Relaxed point defects in GeSn2N4 (Fd-3m)

Each is one defect in a periodic cell, named by the atoms that it adds and removes. Nearby atoms may have rearranged, and its site needn't be the most stable one. Unless it was free, the lattice is the bulk crystal's, which may come from another functional.

One N vacancy (Ge12N47Sn24, charge -1), loosely relaxed in r2SCAN+rVV10:
83
Lattice="-8.7443 -4.3722 4.3722 -4.3722 4.3722 8.7443 -4.3722 8.7443 -4.3722" pbc="T T T"
Sn -4.395 6.551 -2.177
N -6.58 6.579 -2.119
N -10.909 4.283 -0.098
N -4.366 2.162 0.017
Sn -2.195 2.179 -0.011
Sn -8.779 4.38 0.003
N -6.601 4.394 0.032
Sn -6.577 6.572 0.033
N -4.404 6.575 0.001
N -6.542 8.731 -0.021
N -8.772 6.547 0.072
Ge -7.655 1.094 1.082
Ge -11.993 5.491 1.124
Ge -7.617 9.864 1.078
Sn -10.921 0.011 2.197
N -8.753 -0.013 2.196
N -4.379 0.017 2.169
Sn -2.207 -0.011 2.188
N -10.955 2.167 2.162
N -6.552 2.205 2.218
Sn -4.382 2.19 2.178
N -2.22 2.163 2.161
N -13.216 4.282 2.21
N -8.769 4.432 2.174
Sn -6.588 4.38 2.201
N -4.413 4.356 2.202
N -6.616 6.545 2.186
Sn -8.794 6.619 2.248
N -8.694 8.797 2.213
Sn -10.868 8.711 2.25
Ge -5.486 -1.105 3.287
Ge -9.845 3.274 3.272
Ge -5.466 7.661 3.271
N -8.836 -2.164 4.282
N -4.396 2.205 4.336
Sn -13.114 4.38 4.339
N -10.943 4.431 4.349
N -13.047 6.547 4.346
Sn -10.872 6.619 4.325
N -10.922 -0.014 4.364
Sn -8.743 -0.036 4.375
N -6.577 -0.024 4.438
N -8.725 2.148 4.393
Sn -6.555 2.162 4.387
N -6.538 4.328 4.359
Sn -4.375 4.365 4.364
N -8.702 6.581 4.418
N -10.905 8.797 4.425
Sn -8.728 8.756 4.39
N -6.561 8.772 4.399
N -8.72 10.91 4.399
Ge -12.036 1.093 5.463
Ge -7.625 5.453 5.494
Ge -12.041 9.865 5.502
N -8.68 -0.024 6.542
N -6.572 2.134 6.547
N -13.087 4.394 6.517
Sn -10.918 4.379 6.529
N -4.36 4.375 6.52
N -10.933 6.545 6.504
N -15.238 6.579 6.538
Sn -13.086 6.572 6.541
N -10.9 2.205 6.565
Sn -8.731 2.161 6.564
N -8.759 4.328 6.581
N -6.539 6.582 6.58
N -13.14 8.731 6.577
N -8.719 8.771 6.557
Ge -9.832 -1.104 7.633
Ge -5.461 3.272 7.657
Ge -9.847 7.661 7.653
N -10.95 0.017 8.74
Sn -10.94 2.19 8.735
N -8.783 2.205 8.722
N -10.916 4.356 8.705
Sn -8.754 4.365 8.744
Sn -15.296 6.552 8.723
N -13.117 6.575 8.714
N -13.101 2.162 8.752
N -6.598 4.375 8.758
Sn -10.93 -0.012 10.911
Sn -13.13 2.179 10.923
N -10.957 2.163 10.897

One Ge vacancy (Ge11N48Sn24, charge -4), loosely relaxed in r2SCAN+rVV10:
83
Lattice="-8.7443 -4.3722 4.3722 -4.3722 4.3722 8.7443 -4.3722 8.7443 -4.3722" pbc="T T T"
N -6.585 6.547 -2.16
Sn -4.386 6.585 -2.175
Sn -6.536 8.734 -2.175
N -10.783 4.232 -0.142
N -4.347 2.169 0.019
Sn -2.158 2.202 -0.005
Sn -8.763 4.362 -0.018
N -6.584 4.386 0.025
N -8.719 6.539 0.016
N -4.417 6.541 0.041
Sn -6.574 6.568 -0.003
N -6.59 8.724 0.014
Ge -7.638 1.094 1.065
Ge -7.649 9.831 1.103
Sn -10.926 0.009 2.192
N -8.748 0.026 2.157
N -4.353 0.017 2.165
N -10.949 2.154 2.168
N -6.524 2.204 2.2
Sn -4.365 2.182 2.193
N -2.226 2.177 2.176
N -4.408 4.345 2.233
N -8.709 4.376 2.173
Sn -6.57 4.369 2.191
N -6.596 6.533 2.178
Sn -8.78 6.565 2.191
Sn -10.922 8.722 2.195
N -8.736 8.766 2.21
N -13.258 4.233 2.334
N -10.801 6.696 2.316
Ge -5.478 -1.109 3.296
Ge -9.858 3.29 3.259
Ge -5.474 7.659 3.28
N -8.883 -2.033 4.233
Sn -10.927 6.565 4.338
N -10.961 0.026 4.37
Sn -8.754 -0.015 4.363
N -6.568 0.037 4.381
N -8.727 2.163 4.391
Sn -6.558 2.176 4.373
N -4.401 2.21 4.351
N -6.541 4.343 4.356
Sn -13.135 4.363 4.354
N -10.945 4.376 4.408
Sn -4.377 4.366 4.39
N -13.102 6.54 4.399
N -8.733 6.577 4.385
N -10.907 8.766 4.381
Sn -8.751 8.752 4.366
N -6.577 8.78 4.39
N -8.726 10.904 4.391
Ge -12.052 1.094 5.479
Ge -7.655 5.479 5.463
Ge -12.015 9.831 5.468
N -8.736 0.037 6.549
N -6.577 2.166 6.54
N -13.093 4.386 6.533
Sn -10.926 4.369 6.547
N -4.362 4.387 6.527
N -15.278 6.547 6.532
N -10.939 6.533 6.522
Sn -13.12 6.568 6.543
N -6.572 6.581 6.545
N -13.104 8.724 6.528
N -8.727 8.78 6.54
N -10.917 2.205 6.593
Sn -8.744 2.176 6.559
N -8.761 4.343 6.576
Sn -15.293 8.735 6.58
Ge -9.821 -1.109 7.639
Ge -9.837 7.659 7.643
Ge -5.446 3.291 7.672
N -8.767 2.21 8.716
N -10.884 4.345 8.709
Sn -8.727 4.366 8.74
N -13.077 6.541 8.701
Sn -15.292 6.584 8.732
N -10.953 0.017 8.764
N -13.098 2.169 8.77
Sn -10.924 2.182 8.752
N -6.591 4.387 8.756
N -10.941 2.177 10.892
Sn -13.122 2.202 10.959

One Ge vacancy (Ge11N48Sn24, charge -3, atomic moments summing to 0.7 μB), loosely relaxed in r2SCAN+rVV10:
83
Lattice="-8.7443 -4.3722 4.3722 -4.3722 4.3722 8.7443 -4.3722 8.7443 -4.3722" pbc="T T T"
Sn -4.384 6.548 -2.174
N -6.578 6.557 -2.15
N -10.782 4.216 -0.154
N -4.342 2.168 0.019
Sn -2.155 2.204 -0.009
Sn -8.74 4.369 -0.003
N -6.574 4.389 0.025
N -8.719 6.54 0.019
Sn -6.573 6.568 0.009
N -4.418 6.555 0.029
N -6.567 8.729 0.004
Ge -7.639 1.101 1.069
Ge -7.648 9.845 1.098
Sn -10.923 0.002 2.194
N -8.749 0.03 2.155
N -4.364 0.019 2.165
Sn -2.196 -0.005 2.186
N -10.953 2.159 2.165
N -6.524 2.21 2.199
Sn -4.367 2.189 2.188
N -2.224 2.171 2.173
N -8.713 4.379 2.172
Sn -6.569 4.373 2.195
N -4.406 4.353 2.227
N -6.596 6.536 2.179
Sn -8.779 6.568 2.198
Sn -10.925 8.717 2.192
N -8.73 8.768 2.203
N -13.271 4.216 2.335
N -10.808 6.686 2.309
Ge -5.485 -1.107 3.296
Ge -9.853 3.286 3.264
Ge -5.471 7.653 3.285
N -8.876 -2.044 4.241
N -4.397 2.212 4.347
Sn -10.919 6.568 4.338
N -10.962 0.029 4.369
Sn -8.755 -0.021 4.361
N -6.57 0.036 4.381
N -8.727 2.159 4.39
Sn -6.56 2.175 4.373
N -6.541 4.341 4.355
Sn -13.12 4.368 4.377
N -10.946 4.379 4.404
Sn -4.38 4.371 4.385
N -13.099 6.54 4.399
N -8.734 6.575 4.384
Sn -8.751 8.746 4.366
N -10.915 8.768 4.387
N -6.579 8.767 4.392
N -8.725 10.905 4.393
Ge -12.048 1.1 5.478
Ge -7.653 5.475 5.464
Ge -12.02 9.845 5.469
N -8.736 0.036 6.546
N -6.577 2.161 6.54
N -13.093 4.389 6.543
Sn -10.923 4.373 6.548
N -4.36 4.385 6.527
N -10.939 6.537 6.521
N -15.267 6.558 6.54
Sn -13.108 6.568 6.544
N -6.572 6.577 6.546
N -8.726 8.767 6.539
N -10.918 2.21 6.592
Sn -8.744 2.174 6.557
N -8.762 4.341 6.576
N -13.114 8.728 6.551
Ge -9.821 -1.107 7.632
Ge -9.833 7.652 7.646
Ge -5.452 3.289 7.666
Sn -10.93 2.189 8.75
N -8.77 2.212 8.72
N -10.89 4.354 8.71
Sn -8.732 4.371 8.737
Sn -15.292 6.548 8.734
N -13.089 6.556 8.7
N -10.952 0.02 8.753
N -13.099 2.169 8.775
N -6.591 4.385 8.758
Sn -10.931 -0.004 10.921
N -10.944 2.171 10.893
Sn -13.127 2.204 10.961

One Sn vacancy (Ge12N48Sn23, charge -4), loosely relaxed in r2SCAN+rVV10:
83
Lattice="-8.7443 -4.3722 4.3722 -4.3722 4.3722 8.7443 -4.3722 8.7443 -4.3722" pbc="T T T"
Sn -4.465 6.415 -2.331
N -6.592 6.594 -2.159
Sn -6.528 8.753 -2.192
N -4.397 6.581 -0.067
N -4.355 2.143 0.044
Sn -2.184 2.201 0.001
N -10.927 4.344 -0.008
N -6.619 4.387 0.041
Sn -6.557 6.556 -0.001
N -6.494 8.727 -0.047
Sn -8.804 4.372 0.06
N -8.717 6.534 0.062
Ge -7.711 1.086 1.076
Ge -11.98 5.486 1.133
Ge -7.647 9.815 1.054
N -11.003 2.112 2.109
N -8.719 8.767 2.077
N -8.794 -0.028 2.21
N -4.347 0.022 2.187
N -6.552 2.188 2.192
Sn -4.37 2.185 2.184
N -2.188 2.183 2.175
N -13.121 4.344 2.185
N -4.394 4.348 2.18
N -8.737 4.398 2.183
Sn -6.586 4.363 2.186
N -6.521 6.522 2.156
N -10.854 6.63 2.258
Sn -8.647 6.7 2.325
Sn -10.786 8.844 2.327
Ge -9.877 3.256 3.235
Ge -5.45 -1.087 3.338
Ge -5.427 7.671 3.274
N -10.902 -0.028 4.317
N -4.385 2.227 4.323
N -6.508 4.325 4.341
Sn -13.053 4.371 4.308
N -6.45 8.72 4.347
N -8.768 11.01 4.344
N -8.754 -2.171 4.358
Sn -8.743 -0.002 4.369
N -6.583 0.026 4.422
N -8.731 2.168 4.382
Sn -6.556 2.169 4.366
N -10.93 4.398 4.376
Sn -4.353 4.371 4.353
N -13.051 6.534 4.395
N -8.717 6.477 4.395
N -11.036 8.767 4.393
Sn -10.787 6.7 4.465
Ge -12.036 1.085 5.401
Ge -7.669 5.426 5.443
Ge -12.057 9.816 5.467
Sn -6.699 8.642 6.414
N -8.69 0.027 6.529
N -6.587 2.229 6.525
N -13.07 4.387 6.493
Sn -10.925 4.362 6.527
N -4.342 4.418 6.508
N -15.273 6.594 6.52
N -10.921 2.188 6.56
Sn -8.747 2.17 6.557
N -8.771 4.325 6.603
N -10.957 6.521 6.591
N -6.526 6.513 6.586
Sn -13.115 6.557 6.555
N -13.159 8.727 6.619
Sn -15.305 8.752 6.585
N -8.766 8.72 6.662
Ge -9.774 -1.086 7.662
Ge -5.444 3.317 7.668
Ge -9.838 7.671 7.685
Sn -15.443 6.414 8.647
Sn -10.928 2.185 8.742
N -8.789 2.227 8.728
N -10.933 4.348 8.718
N -13.179 6.582 8.715
N -10.924 0.022 8.765
N -13.068 2.143 8.756
Sn -8.759 4.371 8.758
N -6.604 4.417 8.77
Sn -13.111 2.201 10.927
N -10.937 2.183 10.924

One Sn vacancy (Ge12N48Sn23, charge -3, atomic moments summing to 0.7 μB), loosely relaxed in r2SCAN+rVV10:
83
Lattice="-8.7443 -4.3722 4.3722 -4.3722 4.3722 8.7443 -4.3722 8.7443 -4.3722" pbc="T T T"
Sn -4.459 6.408 -2.317
N -6.584 6.593 -2.161
Sn -6.531 8.753 -2.19
N -4.392 6.573 -0.069
N -4.354 2.143 0.043
Sn -2.182 2.202 0.007
N -10.938 4.33 -0.007
N -6.622 4.386 0.041
Sn -6.555 6.558 -0.003
N -6.491 8.729 -0.046
Sn -8.805 4.371 0.059
N -8.719 6.541 0.065
Ge -7.638 9.83 1.048
Ge -7.704 1.082 1.079
Ge -11.984 5.486 1.128
N -11.006 2.109 2.106
N -8.713 8.789 2.1
N -8.796 -0.028 2.207
N -4.345 0.022 2.187
N -6.552 2.189 2.191
Sn -4.37 2.185 2.184
N -2.188 2.18 2.176
N -13.119 4.329 2.174
N -4.395 4.348 2.181
N -8.738 4.413 2.192
Sn -6.581 4.36 2.187
N -6.53 6.521 2.155
N -10.851 6.634 2.261
Sn -8.654 6.707 2.313
Sn -10.796 8.84 2.316
Ge -9.873 3.257 3.239
Ge -5.452 -1.084 3.331
Ge -5.421 7.657 3.265
N -10.905 -0.028 4.316
N -4.387 2.227 4.324
N -6.511 4.326 4.343
Sn -13.053 4.371 4.307
N -6.472 8.699 4.339
N -8.782 10.992 4.33
N -8.753 -2.169 4.359
Sn -8.742 -0.001 4.37
N -6.579 0.026 4.423
N -8.732 2.167 4.38
Sn -6.559 2.168 4.36
N -10.92 4.413 4.374
Sn -4.351 4.371 4.351
N -13.048 6.541 4.392
N -8.704 6.493 4.409
N -11.013 8.789 4.4
Sn -10.801 6.707 4.459
Ge -12.032 1.081 5.409
Ge -7.647 5.416 5.466
Ge -12.065 9.83 5.474
Sn -6.69 8.647 6.423
N -8.689 0.026 6.533
N -6.59 2.224 6.521
N -13.072 4.386 6.49
Sn -10.927 4.362 6.53
N -4.343 4.417 6.51
N -15.273 6.593 6.529
N -10.92 2.19 6.56
Sn -8.751 2.168 6.553
N -8.77 4.325 6.602
N -10.957 6.522 6.583
N -6.522 6.518 6.59
Sn -13.115 6.557 6.556
N -13.158 8.729 6.621
N -8.773 8.698 6.641
Sn -15.303 8.754 6.581
Ge -5.466 3.326 7.646
Ge -9.782 -1.084 7.659
Ge -9.848 7.657 7.692
Sn -10.929 2.185 8.742
N -8.789 2.227 8.725
N -10.932 4.348 8.717
Sn -15.429 6.408 8.653
N -13.181 6.574 8.719
N -10.926 0.022 8.767
N -13.069 2.143 8.758
Sn -8.761 4.372 8.761
N -6.602 4.416 8.769
Sn -13.105 2.202 10.929
N -10.936 2.181 10.924

One interstitial N atom (Ge12N49Sn24, charge +1), loosely relaxed in r2SCAN+rVV10:
85
Lattice="-8.7443 -4.3722 4.3722 -4.3722 4.3722 8.7443 -4.3722 8.7443 -4.3722" pbc="T T T"
N -6.537 6.585 -2.193
Sn -4.364 6.584 -2.186
N -8.734 6.554 -0.095
N -4.364 2.17 -0.014
Sn -2.178 2.208 0.048
N -10.904 4.382 -0.025
Sn -8.735 4.372 -0.019
N -6.583 4.394 0.013
Sn -6.543 6.543 -0.042
N -4.396 6.587 -0.04
N -6.549 8.723 -0.039
Ge -7.643 9.884 1.031
Ge -7.679 1.103 1.079
Ge -12.043 5.477 1.077
Sn -8.814 6.687 1.967
Sn -4.414 2.224 2.136
N -6.651 6.562 2.116
N -8.807 8.815 2.111
N -8.809 -0.011 2.175
N -4.373 0.049 2.159
Sn -2.203 0.008 2.185
N -10.956 2.176 2.164
N -6.575 2.227 2.187
N -2.24 2.178 2.17
N -13.147 4.375 2.206
Sn -6.605 4.408 2.212
N -4.428 4.383 2.189
N -8.753 4.483 2.176
N -10.937 6.612 2.188
Ge -5.496 -1.071 3.222
Ge -9.851 3.312 3.28
Ge -5.544 7.648 3.282
N -8.944 6.777 4.183
Sn -8.822 8.963 4.241
N -10.951 -0.006 4.321
Sn -8.794 0.043 4.327
Sn -6.54 2.139 4.344
N -4.382 2.211 4.301
Sn -11.061 6.592 4.344
N -10.955 8.753 4.311
N -8.762 -2.143 4.361
N -6.617 0.01 4.357
N -8.731 2.195 4.392
N -6.467 4.238 4.386
Sn -13.144 4.372 4.376
N -10.963 4.424 4.393
Sn -4.35 4.361 4.35
N -13.164 6.549 4.382
N -6.649 8.816 4.361
N -8.723 11.016 4.39
N -7.795 6.393 4.542
Ge -12.049 1.104 5.449
Ge -12.058 9.851 5.461
Ge -7.379 5.123 5.792
N -8.762 8.759 6.446
N -8.775 0.022 6.507
Sn -6.632 0.024 6.521
N -6.605 2.192 6.53
N -13.134 4.391 6.537
N -4.361 4.404 6.528
N -10.967 6.541 6.506
Sn -6.614 8.719 6.513
N -10.943 2.22 6.563
Sn -8.788 2.161 6.57
N -8.791 4.286 6.649
Sn -10.963 4.385 6.55
Sn -13.149 6.549 6.559
N -15.3 6.6 6.57
N -13.146 8.718 6.569
N -6.477 6.537 6.687
Ge -9.88 -1.076 7.637
Ge -5.478 3.314 7.647
Ge -9.852 7.655 7.619
Sn -10.983 2.206 8.721
N -8.802 2.199 8.734
N -10.939 4.365 8.714
N -13.144 6.596 8.718
N -10.961 0.04 8.755
N -13.156 2.168 8.761
Sn -8.778 4.361 8.776
N -6.603 4.405 8.758
Sn -15.289 6.598 8.758
Sn -10.934 0.014 10.923
Sn -13.099 2.2 10.942
N -10.967 2.177 10.88

One interstitial N atom (Ge12N49Sn24, charge +3), loosely relaxed in r2SCAN+rVV10:
85
Lattice="-8.7443 -4.3722 4.3722 -4.3722 4.3722 8.7443 -4.3722 8.7443 -4.3722" pbc="T T T"
N -6.531 6.582 -2.17
Sn -4.37 6.566 -2.2
Sn -6.536 8.741 -2.204
N -4.349 2.153 -0.032
Sn -2.185 2.168 -0.017
N -10.917 4.357 -0.038
Sn -8.745 4.355 -0.006
N -6.572 4.378 -0.001
N -8.687 6.49 -0.001
Sn -6.532 6.539 -0.017
N -4.38 6.572 -0.023
N -6.488 8.696 -0.014
Ge -7.64 1.086 1.097
Ge -12.004 5.475 1.087
Ge -7.454 9.672 1.27
N -4.311 -0.01 2.062
Sn -4.426 2.191 2.057
Sn -6.57 4.415 2.131
Sn -10.926 0.004 2.187
N -10.955 2.162 2.17
N -6.539 2.237 2.247
N -2.27 2.154 2.176
N -4.422 4.329 2.222
N -13.122 4.369 2.199
N -8.734 4.394 2.165
N -10.894 6.647 2.172
Sn -8.738 6.556 2.189
N -6.57 6.559 2.154
N -8.711 -0.012 2.279
N -8.734 8.694 2.302
Sn -10.939 8.796 2.313
Ge -5.298 -1.29 3.094
Ge -9.89 3.311 3.251
Ge -5.455 7.68 3.278
N -6.178 0.17 4.24
N -6.549 4.453 4.326
Sn -4.418 4.525 4.331
N -8.729 -2.113 4.361
N -10.963 -0.033 4.366
Sn -8.885 0.037 4.413
N -4.904 0.529 4.379
N -8.822 2.172 4.412
Sn -6.786 2.416 4.374
Sn -13.096 4.367 4.368
N -10.953 4.406 4.387
N -13.098 6.54 4.388
Sn -10.932 6.555 4.373
N -8.771 6.576 4.36
N -10.896 8.724 4.398
Sn -8.718 8.723 4.429
N -6.551 8.77 4.41
N -8.715 10.901 4.378
N -4.542 1.809 4.495
Ge -12.037 1.108 5.463
Ge -7.676 5.519 5.49
Ge -12.018 9.823 5.482
N -8.711 0.019 6.525
N -6.607 2.164 6.5
N -13.086 4.4 6.534
N -4.356 4.356 6.471
N -10.935 6.534 6.527
Sn -15.312 8.695 6.528
N -10.93 2.201 6.591
Sn -8.792 2.169 6.596
N -8.757 4.335 6.553
Sn -10.931 4.378 6.564
N -15.228 6.556 6.618
Sn -13.076 6.559 6.573
N -6.518 6.59 6.586
N -13.147 8.717 6.572
N -8.709 8.771 6.554
Ge -5.438 3.269 7.643
Ge -9.836 7.657 7.627
Ge -9.864 -1.137 7.663
N -11.013 -0.033 8.74
Sn -10.93 2.196 8.745
N -8.77 2.176 8.729
N -10.891 4.355 8.736
Sn -8.707 4.353 8.684
N -6.539 4.388 8.735
N -13.121 6.568 8.743
N -13.086 2.227 8.784
Sn -15.29 6.562 8.769
N -10.947 2.109 10.878
Sn -13.098 2.199 10.955

One interstitial N atom (Ge12N49Sn24, charge -1), loosely relaxed in r2SCAN+rVV10:
85
Lattice="-8.7443 -4.3722 4.3722 -4.3722 4.3722 8.7443 -4.3722 8.7443 -4.3722" pbc="T T T"
N -6.543 6.577 -2.166
Sn -4.38 6.554 -2.211
N -4.394 6.584 -0.057
N -6.421 8.749 -0.123
N -4.335 2.164 -0.032
Sn -2.161 2.177 -0.045
N -10.912 4.339 -0.047
Sn -8.745 4.363 -0.02
N -6.583 4.393 0.016
N -8.72 6.532 0.031
Sn -6.568 6.59 0.014
Ge -7.413 10.079 0.833
Ge -7.644 1.1 1.088
Ge -12.049 5.424 1.054
N -8.874 9.343 1.419
Sn -2.169 -0.006 2.136
N -10.955 2.155 2.132
Sn -4.354 2.247 2.088
N -2.181 2.171 2.111
N -13.134 4.325 2.148
N -8.73 4.333 2.15
N -4.392 4.411 2.129
N -8.77 -0.02 2.166
N -4.341 0.043 2.17
N -6.518 2.188 2.208
Sn -6.571 4.346 2.193
Sn -8.809 6.435 2.218
N -10.999 6.476 2.207
N -6.598 6.534 2.16
Sn -11.09 8.644 2.251
N -9.027 8.441 2.435
Ge -5.482 7.668 3.243
Ge -5.44 -1.06 3.323
Ge -9.829 3.234 3.275
N -4.277 2.393 4.148
N -8.764 -2.168 4.315
N -10.912 -0.014 4.307
Sn -8.76 0.032 4.322
Sn -13.071 4.367 4.313
Sn -4.367 4.458 4.298
N -6.651 -0.024 4.404
Sn -6.381 2.094 4.437
N -8.68 2.171 4.369
N -6.527 4.323 4.353
N -10.937 4.362 4.391
N -13.104 6.542 4.37
Sn -10.94 6.528 4.381
N -8.786 6.511 4.398
N -10.993 8.705 4.421
Sn -8.809 8.698 4.442
N -6.606 8.765 4.351
N -8.726 10.882 4.36
Ge -12.025 1.116 5.415
Ge -7.652 5.429 5.461
Ge -12.05 9.846 5.489
N -8.798 0.035 6.505
Sn -8.745 2.215 6.516
N -13.105 4.4 6.506
N -4.346 4.378 6.498
N -10.951 6.526 6.542
Sn -13.087 6.581 6.545
N -6.526 6.575 6.545
N -15.183 6.662 6.535
Sn -6.55 8.739 6.515
N -6.62 2.126 6.555
N -10.909 2.212 6.557
Sn -10.946 4.362 6.561
N -8.776 4.354 6.583
N -13.138 8.747 6.585
N -8.727 8.757 6.553
Ge -9.848 -1.081 7.621
Ge -5.453 3.24 7.606
Ge -9.849 7.654 7.649
N -10.932 0.048 8.741
N -13.084 2.209 8.742
Sn -10.907 2.2 8.737
N -8.763 2.213 8.713
N -10.903 4.361 8.716
Sn -8.739 4.362 8.741
N -6.574 4.382 8.723
Sn -15.315 6.543 8.691
N -13.136 6.569 8.713
Sn -10.917 0.037 10.916
Sn -13.101 2.185 10.912
N -10.938 2.19 10.903

One interstitial N atom (Ge12N49Sn24, charge -3), loosely relaxed in r2SCAN+rVV10:
85
Lattice="-8.7443 -4.3722 4.3722 -4.3722 4.3722 8.7443 -4.3722 8.7443 -4.3722" pbc="T T T"
N -6.525 6.555 -2.177
Sn -4.351 6.585 -2.191
N -6.45 8.683 -0.065
Sn -2.183 2.135 -0.042
N -4.337 2.179 0.001
N -10.921 4.329 -0.04
Sn -8.752 4.34 0.011
N -6.566 4.356 0.026
Sn -6.55 6.531 -0.006
N -4.384 6.587 -0.038
N -8.674 6.413 0.052
Ge -7.749 9.751 0.975
Ge -7.664 1.079 1.092
Ge -12.029 5.46 1.059
N -4.294 0.064 2.051
N -10.948 2.164 2.149
N -2.163 2.18 2.139
N -8.808 0.008 2.175
Sn -2.176 -0.009 2.162
N -6.508 2.179 2.18
Sn -4.304 2.238 2.189
Sn -6.573 4.332 2.208
N -13.12 4.362 2.188
N -8.728 4.372 2.18
N -4.396 4.414 2.169
N -10.892 6.546 2.176
N -6.535 6.516 2.176
Sn -8.695 6.561 2.221
N -8.682 8.649 2.504
Ge -9.834 3.281 3.293
Ge -5.465 7.672 3.287
Ge -5.377 -0.969 3.406
N -7.025 -0.057 4.304
N -11.01 -0.033 4.325
Sn -6.403 2.006 4.333
N -4.289 2.518 4.279
Sn -10.956 6.577 4.335
N -10.954 8.723 4.333
N -8.813 -2.199 4.366
N -8.74 2.217 4.401
N -6.556 4.334 4.36
Sn -13.113 4.377 4.357
N -10.97 4.406 4.385
Sn -4.413 4.514 4.362
N -13.104 6.542 4.384
N -8.782 6.52 4.405
N -6.57 8.755 4.402
N -8.729 10.92 4.41
Sn -8.962 0.077 4.454
Sn -8.815 8.713 4.488
N -4.862 0.251 4.636
Ge -12.05 1.128 5.462
Ge -7.642 5.435 5.459
Ge -12.026 9.818 5.452
Sn -6.427 -0.044 6.38
N -6.514 2.146 6.505
N -13.091 4.391 6.534
Sn -10.923 4.367 6.543
N -4.336 4.445 6.549
N -10.955 6.535 6.528
N -15.302 6.559 6.535
Sn -13.133 6.552 6.541
Sn -6.551 8.729 6.518
N -8.725 0.032 6.585
N -10.888 2.213 6.569
Sn -8.661 2.189 6.561
N -8.757 4.345 6.594
N -6.51 6.572 6.561
N -13.133 8.71 6.573
N -8.722 8.773 6.578
Ge -5.426 3.284 7.624
Ge -9.836 -1.053 7.657
Ge -9.839 7.637 7.665
N -8.732 2.218 8.713
N -10.911 4.364 8.707
Sn -8.737 4.388 8.73
N -6.559 4.357 8.727
Sn -15.334 6.526 8.691
N -13.148 6.566 8.711
N -10.922 0.076 8.757
N -13.064 2.238 8.787
Sn -10.881 2.202 8.758
Sn -10.93 -0.004 10.902
N -10.88 2.193 10.93
Sn -13.022 2.252 10.992

One interstitial N atom (Ge12N49Sn24, charge +2, atomic moments summing to 0.7 μB), loosely relaxed in r2SCAN+rVV10:
85
Lattice="-8.7443 -4.3722 4.3722 -4.3722 4.3722 8.7443 -4.3722 8.7443 -4.3722" pbc="T T T"
N -6.533 6.584 -2.19
Sn -4.357 6.59 -2.178
N -8.742 6.552 -0.115
N -4.362 2.174 -0.019
Sn -2.174 2.212 0.047
N -10.9 4.379 -0.026
Sn -8.728 4.367 -0.029
N -6.582 4.391 0.007
Sn -6.552 6.534 -0.039
N -4.401 6.583 -0.031
N -6.557 8.707 -0.03
Ge -7.641 9.869 1.048
Ge -7.669 1.104 1.078
Ge -12.051 5.466 1.07
Sn -8.835 6.661 1.929
N -4.372 0.052 2.15
Sn -4.413 2.222 2.14
N -6.669 6.56 2.147
N -8.803 -0.007 2.173
Sn -2.206 0.008 2.186
N -10.955 2.18 2.165
N -6.571 2.233 2.188
N -2.248 2.178 2.167
N -13.149 4.376 2.215
Sn -6.596 4.407 2.198
N -4.426 4.383 2.19
N -8.746 4.487 2.175
N -10.94 6.616 2.19
N -8.813 8.774 2.154
Ge -5.498 -1.061 3.207
Ge -9.847 3.318 3.276
Ge -5.519 7.657 3.276
N -10.948 -0.005 4.318
Sn -8.794 0.043 4.328
Sn -6.539 2.139 4.341
N -4.379 2.197 4.318
Sn -4.34 4.356 4.349
Sn -11.155 6.624 4.312
N -8.957 6.714 4.266
N -10.958 8.752 4.311
Sn -8.842 8.995 4.268
N -8.758 -2.142 4.362
N -6.613 0.01 4.357
N -8.73 2.2 4.387
N -6.458 4.241 4.386
Sn -13.154 4.363 4.388
N -10.956 4.46 4.379
N -13.217 6.547 4.381
N -6.666 8.784 4.365
N -8.727 11.033 4.392
N -7.871 6.361 4.57
Ge -12.042 1.103 5.45
Ge -12.067 9.863 5.468
Ge -7.286 5.081 5.832
N -8.754 8.758 6.444
N -8.774 0.022 6.509
Sn -6.631 0.033 6.512
N -6.595 2.187 6.532
N -13.123 4.391 6.537
Sn -10.941 4.403 6.531
N -4.357 4.411 6.526
N -10.959 6.553 6.471
Sn -6.605 8.729 6.516
N -10.933 2.236 6.552
Sn -8.78 2.163 6.566
N -8.752 4.304 6.626
Sn -13.158 6.54 6.565
N -15.306 6.591 6.586
N -13.147 8.711 6.563
N -6.467 6.537 6.68
Ge -9.902 -1.066 7.626
Ge -5.475 3.325 7.647
Ge -9.847 7.656 7.614
Sn -10.981 2.218 8.708
N -8.799 2.207 8.727
N -10.932 4.378 8.694
N -13.145 6.59 8.718
N -10.962 0.05 8.751
N -13.15 2.17 8.759
Sn -8.772 4.366 8.768
N -6.598 4.41 8.761
Sn -15.293 6.594 8.764
Sn -10.933 0.015 10.92
Sn -13.086 2.209 10.943
N -10.96 2.181 10.869
